Relaxed structures: Nb4Ni

Hydrostatic pressure was applied to Nb4Ni. The atoms and the lattice relaxed at each pressure.

Nb4Ni (Fmmm), relaxed in LDA (SIESTA):
{"group": "Fmmm", "cell": {"a": 3.362, "b": 4.268, "c": 21.979}, "sites": [["Nb", "8i", 0, 0, 0.1951], ["Nb", "8i", 0, 0, 0.4129], ["Ni", "4a", 0, 0, 0]]}

Nb4Ni (Fmmm), at 4 GPa, relaxed in r2SCAN (our DFT code):
{"group": "Fmmm", "cell": {"a": 3.395, "b": 4.282, "c": 22.175}, "sites": [["Nb", "8i", 0, 0, 0.1951], ["Nb", "8i", 0, 0, 0.4131], ["Ni", "4a", 0, 0, 0]]}

Nb4Ni (Fmmm), at 4 GPa, relaxed in PBEsol (our DFT code):
{"group": "Fmmm", "cell": {"a": 3.357, "b": 4.263, "c": 21.995}, "sites": [["Nb", "8i", 0, 0, 0.1953], ["Nb", "8i", 0, 0, 0.4125], ["Ni", "4a", 0, 0, 0]]}

Nb4Ni (Fmmm), at 8 GPa, relaxed in r2SCAN (our DFT code):
{"group": "Fmmm", "cell": {"a": 3.371, "b": 4.256, "c": 22.038}, "sites": [["Nb", "8i", 0, 0, 0.1951], ["Nb", "8i", 0, 0, 0.413], ["Ni", "4a", 0, 0, 0]]}

Nb4Ni (Fmmm), at 8 GPa, relaxed in PBEsol (our DFT code):
{"group": "Fmmm", "cell": {"a": 3.336, "b": 4.237, "c": 21.86}, "sites": [["Nb", "8i", 0, 0, 0.1954], ["Nb", "8i", 0, 0, 0.4124], ["Ni", "4a", 0, 0, 0]]}

Nb4Ni (Fmmm), at 12 GPa, relaxed in r2SCAN (our DFT code):
{"group": "Fmmm", "cell": {"a": 3.349, "b": 4.231, "c": 21.911}, "sites": [["Nb", "8i", 0, 0, 0.1952], ["Nb", "8i", 0, 0, 0.4129], ["Ni", "4a", 0, 0, 0]]}

Nb4Ni (Fmmm), at 12 GPa, relaxed in PBEsol (our DFT code):
{"group": "Fmmm", "cell": {"a": 3.316, "b": 4.213, "c": 21.735}, "sites": [["Nb", "8i", 0, 0, 0.1955], ["Nb", "8i", 0, 0, 0.4123], ["Ni", "4a", 0, 0, 0]]}

Nb4Ni (Fmmm), at 12 GPa, relaxed in vdW-DF2 (VASP):
{"group": "Fmmm", "cell": {"a": 3.412, "b": 4.371, "c": 22.215}, "sites": [["Nb", "8i", 0, 0, 0.1957], ["Nb", "8i", 0, 0, 0.4117], ["Ni", "4a", 0, 0, 0]]}

Nb4Ni (Fmmm), at 12 GPa, relaxed in HSE06 (our DFT code):
{"group": "Fmmm", "cell": {"a": 3.34, "b": 4.203, "c": 21.882}, "sites": [["Nb", "8i", 0, 0, 0.195], ["Nb", "8i", 0, 0, 0.4126], ["Ni", "4a", 0, 0, 0]]}

Nb4Ni (Fmmm), at 12 GPa, relaxed in LDA (SIESTA):
{"group": "Fmmm", "cell": {"a": 3.299, "b": 4.196, "c": 21.607}, "sites": [["Nb", "8i", 0, 0, 0.1954], ["Nb", "8i", 0, 0, 0.4126], ["Ni", "4a", 0, 0, 0]]}
